Relaxed structures from a DFT study of one He atom in amorphous HfSiO4

They can include metastable forms, forms that only their symmetry keeps from distorting, and reference structures, such as a clean host or a free molecule. Many lattices were held, and may come from another functional. Learned potentials proposed many of the starting structures, and made any amorphous part.

A cell of the film with one added He (1 He, 18 Hf, 72 O and 18 Si atoms), relaxed in r2SCAN+rVV10:
109
Lattice="11.5174 -0.1137 0.3405 -0.1137 11.4599 0.1998 0.3405 0.1998 11.2879" pbc="T T T"
O 4.513 0.036 1.018
O 0.67 8.443 0.967
Hf 1.198 1.535 1.298
O 8.548 2.245 1.332
O 9.605 9.025 1.265
O 8.199 11.272 1.264
O 0.947 3.507 1.374
O 11.105 0.359 1.505
Si 8.476 3.912 1.512
Si 10.692 7.803 1.462
O 9.988 4.287 1.921
O 7.479 7.008 1.95
O 3.367 9.278 2.087
O 2.498 6.308 2.162
Hf 7.674 9.226 2.189
Si 4.421 10.424 2.433
Hf 1.875 8.177 2.485
O 5.869 9.771 2.594
Hf 9.595 0.606 2.701
Si 11.278 3.727 2.743
O 7.474 4.173 2.765
O 2.119 1.026 2.909
O 10.537 7.102 2.916
O 4.978 6.307 3.233
Si 3.415 5.946 3.432
O 10.951 2.272 3.456
Hf 6.888 6.251 3.731
O 8.184 10.708 3.725
O 0.956 9.384 3.762
O 11.471 4.855 3.886
O 4.094 11.156 3.858
O 7.78 8.199 4.068
Si 2.991 0.648 4.195
O 8.677 1.691 4.226
O 3.02 4.607 4.205
Si 10.402 6.065 4.185
O 8.86 5.562 4.369
O 2.874 7.257 4.397
O 10.819 11.339 4.655
Hf 7.877 3.579 4.805
O 6.273 4.732 4.917
Si 0.456 10.387 4.878
Hf 7.299 0.247 5.048
O 3.632 1.894 4.961
O 6.535 2.116 5.361
O 1.782 11.301 5.423
O 10.915 6.778 5.512
Hf 10.592 1.6 5.622
Si 7.576 8.36 5.679
O 0.881 2.362 5.793
O 9.763 3.5 5.841
O 3.94 9.128 5.833
Hf 2.526 3.632 5.863
O 6.708 7.018 5.896
Si 3.181 7.695 5.931
O 6.547 9.627 5.984
O 8.691 0.213 6.356
O 5.233 11.513 6.374
O 11.359 9.437 6.477
O 4.493 3.964 6.604
O 8.833 8.636 6.604
Hf 4.987 2.011 6.75
O 1.772 7.728 6.732
Si 5.05 9.938 6.676
O 4.067 6.655 6.83
O 7.745 4.353 6.892
Hf 5.838 5.407 6.854
O 1.812 4.973 7.036
O 11.075 0.348 7.191
Si 9.305 4.154 7.302
Hf 11.289 7.457 7.303
O 3.058 2.047 7.399
Hf 1.486 0.877 7.478
Hf 9.663 10.254 7.612
O 9.919 5.532 7.904
O 6.267 2.356 8.226
O 9.727 2.885 8.238
O 4.793 9.701 8.235
Hf 2.42 6.312 8.418
O 2.288 10.7 8.362
O 5.993 5.514 8.826
O 0.437 6.579 8.772
O 10.483 8.653 8.76
O 0.566 1.955 8.855
O 2.902 8.128 9.133
Si 3.336 9.657 9.076
O 8.8 10.468 9.364
Si 10.674 2.52 9.544
O 3.481 5.213 9.648
O 4.864 1.005 9.798
Si 5.964 2.186 9.794
O 8.592 7.088 9.866
Hf 10.273 5.782 9.992
Si 5.026 5.072 10.073
O 10.813 3.927 10.331
O 9.827 1.439 10.4
O 5.387 3.532 10.478
Hf 9.312 8.945 10.46
O 3.647 10.2 10.572
O 7.221 1.688 10.68
He 11.624 10.54 10.677
Si 4 0.238 10.919
O 2.63 1.045 11.14
O 5.474 6.051 11.292
Si 8.583 1.317 11.397
Hf 7.276 6.777 11.379
O 7.533 8.861 11.445
O 8.442 5 11.486
O 10.619 7.116 11.464

A cell of the film with one added He (1 He, 18 Hf, 72 O and 18 Si atoms), relaxed in r2SCAN+rVV10:
109
Lattice="11.6699 0.1349 -0.0654 0.1347 11.7919 0.1123 -0.0658 0.1134 11.0228" pbc="T T T"
Si 9.681 0.124 0.238
O 2.835 3.023 0.345
O 7.573 3.046 0.292
O 3.223 7.394 0.331
Hf 6.389 11.009 0.479
He 2.005 11.599 0.567
Hf 5.728 2.354 0.669
O 1.71 5.282 0.777
O 10.318 10.446 0.775
Hf 9.265 8.797 1.047
Hf 10.209 3.208 1.167
O 9.958 5.209 1.31
O 9.801 1.263 1.351
O 0.459 3.055 1.485
Si 1.878 3.806 1.457
Si 6.717 6.17 1.479
O 5.172 9.63 1.478
O 7.769 7.416 1.722
O 7.749 9.986 1.8
O 4.975 3.683 1.901
O 6.152 0.857 2.033
Hf 3.836 8.259 1.984
O 5.454 6.954 2.142
O 10.482 7.74 2.149
O 7.198 4.953 2.435
Si 10.423 6.179 2.498
O 2.202 9.022 2.752
O 2.622 3.857 2.889
O 9.255 3.263 3.045
Hf 6.623 8.723 2.958
O 0.173 5.556 3.179
Si 4.215 3.845 3.336
Si 8.319 4.562 3.488
O 9.287 5.878 3.723
Hf 5.656 0.849 3.984
O 4.759 8.345 3.956
Si 2.122 10.005 4.022
O 3.408 10.987 4.017
O 4.634 2.504 4.145
O 4.591 5.149 4.218
O 0.572 10.42 4.234
O 6.267 10.528 4.181
O 8.042 8.709 4.374
O 7.499 0.929 4.714
Si 0.537 5.998 4.699
O 1.864 6.924 4.713
O 7.765 3.812 4.818
Hf 9.233 2.139 4.947
O 9.998 11.863 4.853
O 11.134 2.627 5.042
O 11.026 7.055 5.199
Hf 8.23 10.659 5.161
Si 11.122 10.729 5.34
O 7.31 6.319 5.369
Hf 4.656 9.928 5.42
O 0.928 4.692 5.541
Hf 5.293 6.462 5.547
O 2.625 9.22 5.48
O 9.994 9.55 5.616
Hf 9.155 7.396 5.694
O 4.807 0.208 5.768
Si 0.481 3.26 6.102
Si 2.348 7.678 6.056
O 5.84 8.443 6.196
O 1.801 2.315 6.345
O 3.678 7.018 6.594
Hf 7.787 4.689 6.724
O 0.271 10.845 6.749
O 8.989 2.968 6.764
O 9.292 5.814 6.889
O 7.534 10.635 6.961
O 5.768 5.239 7.159
O 1.28 7.808 7.218
Si 4.703 0.152 7.409
O 9.658 0.574 7.504
O 11.485 3.592 7.5
O 4.724 10.283 7.578
O 8.243 8.184 7.675
Si 2.042 1.757 7.843
O 3.274 0.72 7.895
O 6.017 0.777 8.054
Hf 6.316 8.983 8.082
O 10.706 7.819 8.322
O 0.661 1.096 8.437
Hf 10.282 2.305 8.363
Hf 11.4 11.203 8.559
Si 0.608 7.98 8.659
Hf 7.974 11.832 8.655
O 2.498 3.032 8.756
Si 9.362 8.56 8.81
O 9.571 10.187 8.836
O 7.489 4.553 8.911
O 8.164 2.05 8.967
O 5.552 7.444 8.978
Hf 5.606 5.521 9.225
O 0.739 9.473 9.249
O 6.71 10.275 9.641
O 1.193 6.868 9.67
O 3.366 5.334 9.819
O 10.477 0.722 9.947
Si 8.128 3.39 9.855
O 4.956 3.487 9.9
Si 3.34 3.646 9.945
O 9.771 3.531 10.101
O 8.944 8.122 10.297
O 5.098 0.807 10.748
Si 2.311 6.342 10.677
O 8.181 11.909 10.834
O 6.375 5.786 11.029

A cell of the film with one added He (1 He, 18 Hf, 72 O and 18 Si atoms), relaxed in r2SCAN+rVV10:
109
Lattice="11.6699 0.1349 -0.0654 0.1347 11.7919 0.1123 -0.0658 0.1134 11.0228" pbc="T T T"
Si 9.687 0.115 0.222
O 2.841 3.015 0.33
O 7.58 3.037 0.278
O 3.228 7.385 0.317
Hf 6.396 11 0.464
He 1.689 0.041 0.731
Hf 5.735 2.345 0.655
O 1.714 5.273 0.759
O 10.324 10.436 0.758
Hf 9.271 8.787 1.031
Hf 10.215 3.198 1.152
O 9.807 1.253 1.336
O 9.963 5.198 1.295
Si 1.884 3.798 1.441
O 0.464 3.047 1.471
Si 6.723 6.161 1.464
O 5.179 9.62 1.461
O 7.775 7.407 1.707
O 7.756 9.977 1.785
O 4.981 3.674 1.886
O 6.157 0.847 2.019
Hf 3.842 8.251 1.97
O 5.46 6.945 2.127
O 10.488 7.73 2.133
O 7.203 4.944 2.421
Si 10.429 6.169 2.483
O 2.208 9.015 2.737
O 2.628 3.851 2.873
Hf 6.629 8.714 2.943
O 9.259 3.253 3.03
O 0.179 5.547 3.163
Si 4.22 3.836 3.321
Si 8.325 4.553 3.473
O 9.294 5.869 3.708
O 4.766 8.335 3.942
Hf 5.661 0.84 3.97
Si 2.129 9.996 4.008
O 3.414 10.978 4.005
O 4.637 2.493 4.129
O 4.598 5.139 4.204
O 0.578 10.411 4.217
O 6.273 10.519 4.166
O 8.049 8.701 4.359
O 7.505 0.92 4.699
Si 0.544 5.99 4.684
O 1.872 6.915 4.697
O 7.771 3.803 4.803
O 10.004 11.855 4.837
Hf 9.239 2.131 4.931
O 11.14 2.619 5.027
Hf 8.237 10.65 5.146
O 11.033 7.048 5.183
Si 11.129 10.721 5.323
O 7.317 6.31 5.354
Hf 4.663 9.919 5.407
O 0.935 4.683 5.526
Hf 5.3 6.453 5.531
O 2.632 9.211 5.466
O 10.001 9.542 5.6
Hf 9.162 7.387 5.679
O 4.812 0.198 5.755
Si 2.355 7.669 6.04
Si 0.487 3.251 6.087
O 5.848 8.434 6.181
O 1.807 2.307 6.33
O 3.686 7.01 6.579
O 8.996 2.958 6.748
Hf 7.794 4.68 6.71
O 0.277 10.838 6.732
O 9.3 5.804 6.873
O 7.54 10.626 6.946
O 5.774 5.231 7.144
O 1.287 7.8 7.202
Si 4.709 0.143 7.395
O 9.663 0.566 7.49
O 11.491 3.584 7.485
O 4.731 10.274 7.565
O 8.25 8.174 7.661
Si 2.048 1.748 7.829
O 3.279 0.71 7.881
O 6.023 0.769 8.04
Hf 6.324 8.974 8.068
Hf 10.289 2.297 8.349
O 10.714 7.812 8.305
O 0.667 1.088 8.423
Hf 11.406 11.195 8.543
Si 0.615 7.973 8.643
Hf 7.98 11.824 8.64
O 2.506 3.023 8.741
Si 9.37 8.551 8.795
O 9.577 10.178 8.821
O 7.495 4.545 8.896
O 8.17 2.041 8.952
O 5.558 7.435 8.964
Hf 5.612 5.513 9.21
O 0.746 9.466 9.232
O 6.717 10.267 9.626
O 1.201 6.86 9.653
Si 8.135 3.381 9.84
O 3.373 5.325 9.804
O 10.485 0.713 9.932
O 4.963 3.478 9.886
Si 3.347 3.637 9.931
O 9.777 3.522 10.086
O 8.953 8.112 10.281
O 5.103 0.799 10.735
Si 2.317 6.334 10.66
O 8.187 11.901 10.819
O 6.381 5.776 11.014

A cell of the film with one added He (1 He, 18 Hf, 72 O and 18 Si atoms), relaxed in r2SCAN+rVV10:
109
Lattice="11.6699 0.1349 -0.0654 0.1347 11.7919 0.1123 -0.0658 0.1134 11.0228" pbc="T T T"
Si 9.683 0.122 0.229
O 2.833 3.027 0.338
O 7.573 3.044 0.286
O 3.23 7.4 0.314
Hf 6.391 11.007 0.474
Hf 5.729 2.353 0.662
O 1.718 5.292 0.772
O 10.32 10.445 0.767
Hf 9.267 8.797 1.041
Hf 10.207 3.209 1.159
O 9.806 1.263 1.34
O 9.952 5.21 1.303
Si 1.879 3.814 1.448
O 0.456 3.07 1.472
Si 6.72 6.166 1.471
O 5.174 9.627 1.473
O 7.77 7.414 1.716
O 7.751 9.984 1.796
O 4.975 3.68 1.894
O 6.152 0.854 2.027
Hf 3.839 8.254 1.975
O 5.455 6.949 2.133
O 10.481 7.74 2.145
O 7.199 4.95 2.429
Si 10.421 6.178 2.492
O 2.2 9.002 2.746
O 2.622 3.864 2.88
O 9.256 3.26 3.04
Hf 6.624 8.719 2.952
O 0.171 5.554 3.17
Si 4.214 3.842 3.329
He 1.457 1.261 3.407
Si 8.32 4.559 3.482
O 9.287 5.875 3.719
Hf 5.657 0.847 3.978
O 4.763 8.337 3.951
Si 2.119 9.981 4.019
O 3.404 10.965 4.012
O 4.626 2.497 4.134
O 4.595 5.143 4.212
O 0.568 10.392 4.226
O 6.267 10.526 4.175
O 8.043 8.707 4.368
O 7.499 0.926 4.712
Si 0.536 5.997 4.691
O 1.869 6.914 4.708
O 7.765 3.809 4.812
O 9.999 11.857 4.841
Hf 9.232 2.136 4.943
O 11.13 2.625 5.043
O 11.027 7.059 5.188
Hf 8.23 10.655 5.156
Si 11.121 10.721 5.33
O 7.312 6.316 5.363
Hf 4.655 9.924 5.414
O 0.921 4.691 5.535
Hf 5.294 6.459 5.54
O 2.627 9.205 5.479
O 9.991 9.547 5.617
Hf 9.156 7.393 5.689
O 4.801 0.205 5.76
Si 0.478 3.26 6.101
Si 2.351 7.664 6.053
O 5.837 8.438 6.192
O 1.8 2.317 6.34
O 3.679 7.002 6.594
Hf 7.788 4.687 6.719
O 0.273 10.847 6.736
O 8.988 2.966 6.759
O 9.296 5.809 6.88
O 7.531 10.631 6.955
O 5.771 5.237 7.153
O 1.279 7.798 7.212
Si 4.701 0.151 7.401
O 9.654 0.573 7.494
O 11.484 3.593 7.499
O 4.723 10.282 7.572
O 8.241 8.18 7.671
Si 2.041 1.757 7.837
O 3.274 0.72 7.889
O 6.016 0.777 8.044
Hf 6.315 8.981 8.077
O 10.705 7.818 8.314
O 0.66 1.094 8.43
Hf 10.281 2.303 8.357
Hf 11.398 11.201 8.547
Hf 7.972 11.831 8.648
Si 0.606 7.978 8.65
O 2.497 3.032 8.75
Si 9.361 8.558 8.804
O 9.569 10.185 8.827
O 7.49 4.551 8.905
O 8.163 2.047 8.962
O 5.551 7.442 8.974
Hf 5.607 5.52 9.217
O 0.739 9.473 9.235
O 6.709 10.275 9.635
O 1.192 6.869 9.664
Si 8.128 3.388 9.849
O 3.367 5.334 9.809
O 10.478 0.718 9.937
O 4.956 3.486 9.894
Si 3.34 3.647 9.938
O 9.77 3.53 10.094
O 8.947 8.121 10.292
O 5.098 0.805 10.743
Si 2.316 6.347 10.666
O 8.182 11.907 10.829
O 6.379 5.782 11.021

A cell of the film with one added He (1 He, 18 Hf, 72 O and 18 Si atoms), relaxed in r2SCAN+rVV10:
109
Lattice="11.6699 0.1349 -0.0654 0.1347 11.7919 0.1123 -0.0658 0.1134 11.0228" pbc="T T T"
Si 9.677 0.12 0.232
O 2.84 3.019 0.339
O 7.565 3.041 0.286
O 3.218 7.383 0.334
Hf 6.386 11.005 0.474
Hf 5.722 2.35 0.662
O 1.697 5.272 0.756
O 10.316 10.442 0.767
Hf 9.266 8.791 1.04
Hf 10.209 3.201 1.164
O 9.797 1.257 1.345
O 9.962 5.202 1.303
Si 1.876 3.801 1.446
O 0.46 3.045 1.479
Si 6.721 6.165 1.475
O 5.171 9.622 1.475
O 7.772 7.412 1.718
O 7.748 9.98 1.792
O 4.975 3.695 1.884
O 6.15 0.85 2.024
Hf 3.836 8.251 1.983
O 5.457 6.948 2.14
O 10.486 7.735 2.139
O 7.202 4.949 2.43
Si 10.429 6.174 2.49
O 2.205 9.025 2.745
O 2.622 3.865 2.876
O 9.255 3.258 3.042
Hf 6.625 8.718 2.952
O 0.179 5.552 3.171
Si 4.215 3.844 3.32
Si 8.323 4.56 3.484
O 9.294 5.874 3.716
Hf 5.649 0.836 3.975
O 4.761 8.334 3.957
Si 2.126 10.007 4.016
O 3.415 10.985 4.013
O 4.624 2.488 4.109
O 4.598 5.134 4.22
O 0.575 10.422 4.225
O 6.266 10.52 4.176
O 8.049 8.711 4.364
O 7.493 0.926 4.707
Si 0.542 5.996 4.691
O 1.872 6.918 4.704
O 7.766 3.813 4.815
O 9.996 11.863 4.845
Hf 9.228 2.137 4.945
O 11.128 2.628 5.041
O 11.033 7.059 5.186
Hf 8.23 10.658 5.157
Si 11.124 10.731 5.33
O 7.318 6.321 5.351
Hf 4.658 9.922 5.42
O 0.926 4.69 5.538
Hf 5.301 6.469 5.53
O 2.626 9.219 5.473
O 9.997 9.551 5.61
Hf 9.162 7.398 5.683
O 4.806 0.203 5.769
Si 2.353 7.676 6.046
Si 0.476 3.259 6.101
O 5.851 8.444 6.191
O 1.794 2.31 6.344
O 3.687 7.023 6.583
Hf 7.792 4.696 6.719
O 0.272 10.849 6.739
He 4.534 2.977 6.76
O 8.985 2.968 6.762
O 9.3 5.815 6.877
O 7.534 10.633 6.956
O 5.785 5.272 7.158
O 1.284 7.805 7.208
Si 4.697 0.143 7.409
O 9.653 0.573 7.496
O 11.481 3.592 7.499
O 4.721 10.274 7.576
O 8.242 8.179 7.671
Si 2.035 1.75 7.841
O 3.264 0.707 7.892
O 6.01 0.767 8.058
Hf 6.317 8.978 8.082
O 10.709 7.821 8.309
O 0.654 1.094 8.436
Hf 10.278 2.303 8.36
Si 0.61 7.981 8.647
Hf 11.395 11.201 8.55
Hf 7.97 11.829 8.651
O 2.494 3.025 8.754
Si 9.364 8.556 8.803
O 9.568 10.184 8.829
O 7.489 4.551 8.905
O 8.159 2.046 8.962
O 5.544 7.449 8.988
Hf 5.608 5.525 9.222
O 0.741 9.475 9.236
O 6.71 10.27 9.638
O 1.196 6.87 9.658
O 3.365 5.33 9.81
O 10.472 0.717 9.94
Si 8.124 3.385 9.851
O 4.957 3.485 9.889
Si 3.341 3.643 9.937
O 9.766 3.525 10.099
O 8.951 8.115 10.29
O 5.089 0.802 10.745
Si 2.308 6.337 10.667
O 8.176 11.906 10.83
O 6.382 5.784 11.023

A cell of the film with one added He (1 He, 18 Hf, 72 O and 18 Si atoms), relaxed in r2SCAN+rVV10:
109
Lattice="11.6699 0.1349 -0.0654 0.1347 11.7919 0.1123 -0.0658 0.1134 11.0228" pbc="T T T"
Si 9.668 0.143 0.223
O 2.831 3.038 0.332
O 7.554 3.062 0.276
O 3.206 7.406 0.324
He 2.099 11.677 0.314
Hf 6.377 11.028 0.466
Hf 5.71 2.373 0.655
O 1.692 5.292 0.755
O 10.307 10.464 0.758
Hf 9.255 8.815 1.033
Hf 10.201 3.224 1.153
O 9.786 1.28 1.338
O 9.953 5.224 1.296
Si 1.869 3.819 1.441
O 0.451 3.064 1.47
Si 6.707 6.189 1.464
O 5.161 9.646 1.463
O 7.758 7.435 1.708
O 7.738 10.004 1.786
O 4.965 3.705 1.888
O 6.136 0.874 2.019
Hf 3.824 8.276 1.973
O 5.444 6.972 2.13
O 10.473 7.758 2.133
O 7.189 4.972 2.418
Si 10.415 6.197 2.484
O 2.191 9.043 2.738
O 2.611 3.876 2.873
Hf 6.612 8.741 2.944
O 9.244 3.281 3.029
O 0.164 5.576 3.166
Si 4.203 3.865 3.322
Si 8.31 4.58 3.471
O 9.278 5.896 3.707
O 4.749 8.363 3.943
Hf 5.644 0.869 3.971
Si 2.111 10.024 4.01
O 3.396 11.006 4.006
O 4.622 2.523 4.13
O 4.579 5.169 4.205
O 0.56 10.437 4.22
O 6.256 10.548 4.167
O 8.032 8.729 4.36
O 7.488 0.949 4.699
Si 0.527 6.019 4.687
O 1.853 6.946 4.699
O 7.754 3.832 4.802
O 9.987 11.883 4.84
Hf 9.222 2.159 4.931
O 11.122 2.651 5.027
Hf 8.219 10.678 5.147
O 11.015 7.076 5.185
Si 11.111 10.748 5.326
O 7.3 6.339 5.354
Hf 4.646 9.948 5.407
O 0.919 4.714 5.53
Hf 5.282 6.482 5.532
O 2.615 9.24 5.468
O 9.982 9.569 5.602
Hf 9.144 7.415 5.681
O 4.795 0.227 5.756
Si 2.338 7.698 6.043
Si 0.469 3.282 6.089
O 5.83 8.463 6.182
O 1.788 2.336 6.332
O 3.668 7.037 6.581
O 8.977 2.985 6.748
Hf 7.775 4.708 6.709
O 0.26 10.863 6.735
O 9.281 5.831 6.874
O 7.522 10.654 6.947
O 5.757 5.26 7.144
O 1.27 7.831 7.205
Si 4.69 0.171 7.396
O 9.645 0.593 7.492
O 11.471 3.613 7.487
O 4.712 10.302 7.565
O 8.231 8.203 7.662
Si 2.028 1.776 7.829
O 3.26 0.738 7.882
O 6.003 0.796 8.043
Hf 6.305 9.002 8.069
Hf 10.269 2.325 8.35
O 10.695 7.84 8.305
O 0.647 1.115 8.422
Hf 11.387 11.222 8.546
Si 0.596 8.001 8.645
Hf 7.96 11.851 8.641
O 2.484 3.05 8.744
Si 9.351 8.579 8.796
O 9.558 10.206 8.822
O 7.477 4.571 8.896
O 8.152 2.068 8.952
O 5.539 7.463 8.964
Hf 5.595 5.54 9.21
O 0.727 9.494 9.236
O 6.698 10.294 9.627
O 1.182 6.888 9.655
Si 8.114 3.407 9.841
O 3.354 5.351 9.804
O 10.467 0.742 9.934
O 4.945 3.505 9.883
Si 3.329 3.664 9.93
O 9.756 3.549 10.089
O 8.936 8.138 10.284
O 5.081 0.824 10.736
Si 2.297 6.358 10.662
O 8.168 11.928 10.82
O 6.364 5.806 11.014

A cell of the film with one added He (1 He, 18 Hf, 72 O and 18 Si atoms), relaxed in r2SCAN+rVV10:
109
Lattice="11.6699 0.1349 -0.0654 0.1347 11.7919 0.1123 -0.0658 0.1134 11.0228" pbc="T T T"
O 2.821 3.021 0.334
O 7.56 3.017 0.287
O 3.27 7.404 0.305
Si 9.819 11.898 0.35
Hf 6.392 10.988 0.482
Hf 5.717 2.329 0.668
O 1.774 5.309 0.825
O 10.321 10.428 0.774
Hf 9.269 8.778 1.047
Hf 10.209 3.194 1.16
O 9.811 1.246 1.349
O 9.958 5.196 1.304
O 0.457 3.077 1.471
Si 1.888 3.808 1.464
Si 6.719 6.151 1.473
O 5.179 9.613 1.488
O 7.772 7.395 1.718
O 7.754 9.965 1.805
O 4.968 3.657 1.903
O 6.147 0.832 2.032
Hf 3.843 8.243 1.986
O 5.458 6.934 2.142
O 10.483 7.723 2.154
O 7.196 4.933 2.428
Si 10.423 6.161 2.497
O 2.203 8.996 2.752
O 2.622 3.817 2.901
O 9.251 3.245 3.034
Hf 6.629 8.698 2.961
O 0.172 5.538 3.179
Si 4.216 3.817 3.343
Si 8.317 4.543 3.482
O 9.287 5.857 3.72
Hf 5.654 0.819 3.984
O 4.764 8.316 3.961
Si 2.126 9.979 4.023
O 3.415 10.957 4.016
O 4.642 2.478 4.152
O 4.591 5.124 4.218
O 0.576 10.397 4.233
O 6.271 10.5 4.184
O 8.049 8.683 4.375
O 7.5 0.901 4.708
Si 0.539 5.97 4.702
O 1.863 6.9 4.722
O 7.762 3.788 4.809
Hf 9.231 2.115 4.93
O 9.999 11.838 4.851
O 11.135 2.596 5.011
O 11.027 7.02 5.211
Hf 8.234 10.633 5.162
Si 11.126 10.707 5.338
O 7.312 6.292 5.365
Hf 4.66 9.898 5.424
O 0.936 4.656 5.528
Hf 5.295 6.44 5.542
O 2.626 9.196 5.483
O 10 9.525 5.615
Hf 9.156 7.368 5.698
O 4.808 0.178 5.771
Si 0.481 3.22 6.078
Si 2.35 7.656 6.062
O 5.852 8.419 6.196
O 1.799 2.276 6.333
O 3.685 7.001 6.594
O 8.984 2.935 6.749
Hf 7.783 4.66 6.718
O 0.273 10.825 6.747
O 9.286 5.785 6.893
O 7.538 10.61 6.962
O 5.767 5.214 7.154
O 1.291 7.785 7.232
O 9.657 0.548 7.504
O 11.473 3.552 7.469
Si 4.836 11.914 7.524
O 4.726 10.253 7.581
O 8.254 8.16 7.677
Si 2.042 1.732 7.837
O 3.27 0.689 7.893
O 6.014 0.745 8.06
Hf 6.324 8.959 8.083
O 10.719 7.796 8.336
O 0.661 1.079 8.441
Hf 10.274 2.28 8.354
Hf 11.402 11.185 8.559
O 2.509 3.012 8.739
Si 0.619 7.967 8.672
Hf 7.974 11.805 8.657
Si 9.371 8.536 8.814
O 9.576 10.163 8.839
O 7.482 4.523 8.905
O 8.156 2.023 8.957
O 5.558 7.419 8.973
Hf 5.607 5.497 9.219
O 0.747 9.464 9.251
O 6.716 10.249 9.645
O 1.208 6.871 9.698
He 0.382 4.409 9.816
O 3.365 5.319 9.81
O 10.476 0.703 9.944
Si 8.117 3.359 9.85
O 4.952 3.466 9.9
Si 3.336 3.631 9.936
O 9.756 3.503 10.097
O 8.949 8.098 10.3
Si 2.343 6.346 10.686
O 5.09 0.779 10.75
O 8.182 11.891 10.838
O 6.374 5.765 11.024

A cell of the film with one added He (1 He, 18 Hf, 72 O and 18 Si atoms), relaxed in r2SCAN+rVV10:
109
Lattice="11.9162 0.0882 -0.0475 0.099 10.9566 -0.0227 -0.0435 -0.0213 11.7069" pbc="T T T"
Hf 5.633 10.262 0.225
O 1.726 7.508 0.341
Hf 0.036 0.478 0.433
O 11.132 2.473 0.448
O 3.623 10.592 0.523
O 5.979 4.719 0.998
O 9.9 4.91 0.997
O 10.185 10.808 0.99
Hf 3.528 7.949 1.069
O 6.093 0.834 1.362
He 2.289 3.448 1.44
O 8.363 8.44 1.388
O 8.431 2.059 1.489
O 5.491 9.017 1.823
O 1.321 0.483 1.895
O 4.144 6.364 1.947
Si 2.903 10.795 1.983
Hf 10.13 3.343 2.198
Si 7.267 1.238 2.34
Si 5.518 5.574 2.295
O 2.762 9.194 2.512
Si 9.886 10.856 2.616
O 6.688 6.617 2.678
O 8.235 10.836 2.824
Hf 7.109 8.469 2.914
O 10.505 1.321 3.073
O 3.689 0.382 3.212
O 10.525 9.621 3.431
O 6.816 2.043 3.636
O 11.572 3.724 3.558
O 5.277 4.604 3.561
O 8.859 3.714 3.665
Hf 3.837 9.639 4.345
Si 7.833 2.891 4.587
O 5.732 9.144 4.583
Hf 11.649 1.987 4.813
O 8.046 8.341 4.804
O 0.757 8.63 4.777
O 9.81 6.401 4.904
Si 11.312 9.553 4.89
O 1.116 6.042 4.982
O 3.204 7.842 5.025
Si 5.664 4.856 5.114
Hf 11.334 5.189 5.19
O 11.491 0.101 5.335
O 8.707 1.749 5.4
O 1.588 1.909 5.438
O 6.061 6.378 5.383
Si 1.7 7.471 5.449
O 6.942 3.888 5.476
Si 9.229 7.661 5.713
O 3.152 10.632 5.857
O 10.363 8.783 5.971
O 10.88 3.311 6.064
O 4.403 4.526 6.06
Hf 6.425 8.081 6.205
Si 2.642 1.143 6.407
O 3.957 2.048 6.604
Si 8.7 1.27 6.961
O 11.172 5.593 7.115
O 8.293 7.445 7.08
O 1.553 7.56 7.081
O 7.504 0.252 7.239
Si 4.376 3.448 7.26
O 10.046 0.546 7.505
O 5.882 9.387 7.689
O 8.726 2.667 7.782
O 2.095 0.936 7.926
O 5.83 3.275 7.886
Hf 10.351 4.056 7.977
O 5.751 6.951 8.059
O 3.357 3.984 8.414
O 8.521 4.912 8.463
Si 1.929 7.639 8.612
O 11.726 2.808 8.684
O 0.101 10.138 8.671
Si 10.504 10.721 8.843
Hf 7.523 6.532 8.937
O 2.841 9.023 8.916
Hf 7.25 10.363 9.004
O 3.072 6.547 9.07
Hf 7.248 3.297 9.188
Hf 4.866 8.412 9.2
O 9.323 9.65 9.233
Hf 1.763 10.8 9.394
Si 3.037 4.978 9.638
O 0.686 7.596 9.618
O 7.648 1.305 9.67
O 7.198 8.333 9.882
O 5.375 10.358 9.913
O 10.728 4.715 10.131
O 6.505 5.192 10.078
O 10.429 0.707 10.257
O 1.629 4.579 10.277
Hf 0.281 3.201 10.492
O 1.22 1.342 10.741
O 5.865 2.891 10.725
O 8.785 6.409 10.745
O 8.66 3.468 10.849
O 4.07 4.954 10.873
Si 9.453 4.928 11.141
Si 5.557 4.387 11.171
Si 0.511 8.149 11.152
O 4.66 8.215 11.182
O 0.892 9.772 11.17
Hf 8.777 1.299 11.296
Hf 8.914 8.506 11.272
O 7.783 10.419 11.302
O 10.871 8.171 11.489
